Relaxed crystal structures

CuIn2PSe2 (I-4m2), relaxed in r2SCAN+rVV10:
{"group": "I-4m2", "cell": {"a": 4.131, "c": 17.335}, "sites": [["Cu", "2a", 0, 0, 0], ["In", "4e", 0, 0, 0.3352], ["P", "2c", 0, 0.5, 0.25], ["Se", "4f", 0, 0.5, 0.5722]]}

Cu3In2AlTe6 (I-42d), relaxed in r2SCAN+rVV10:
{"group": "I-42d", "cell": {"a": 6.136, "c": 36.795}, "sites": [["Cu", "4a", 0, 0, 0], ["Cu", "8c", 0, 0, 0.3326], ["Al", "4b", 0, 0, 0.5], ["In", "8c", 0, 0, 0.1679], ["Te", "8d", 0.2817, 0.25, 0.125], ["Te", "16e", 0.7373, 0.2273, 0.0394]]}

InAl2Sb3 (P63mc), relaxed in r2SCAN+rVV10:
{"group": "P6_3mc", "cell": {"a": 4.43, "c": 21.827}, "sites": [["Al", "2a", 0, 0, 0], ["Sb", "2a", 0, 0, 0.1222], ["In", "2b", "1/3", "2/3", 0.1709], ["Sb", "2b", "1/3", "2/3", 0.2998], ["Al", "2b", "1/3", "2/3", 0.8384], ["Sb", "2b", "1/3", "2/3", 0.9607]]}

InAl2Sb3 (P3m1), relaxed in r2SCAN+rVV10:
{"group": "P3m1", "cell": {"a": 4.437, "c": 21.775}, "sites": [["In", "1a", 0, 0, 0], ["Sb", "1a", 0, 0, 0.1287], ["In", "1b", "1/3", "2/3", 0.1769], ["Sb", "1b", "1/3", "2/3", 0.3064], ["Al", "1c", "2/3", "1/3", 0.3449], ["Sb", "1c", "2/3", "1/3", 0.4676], ["Al", "1a", 0, 0, 0.5067], ["Sb", "1a", 0, 0, 0.6293], ["Al", "1b", "1/3", "2/3", 0.6683], ["Sb", "1b", "1/3", "2/3", 0.791], ["Al", "1c", "2/3", "1/3", 0.8298], ["Sb", "1c", "2/3", "1/3", 0.9517]]}
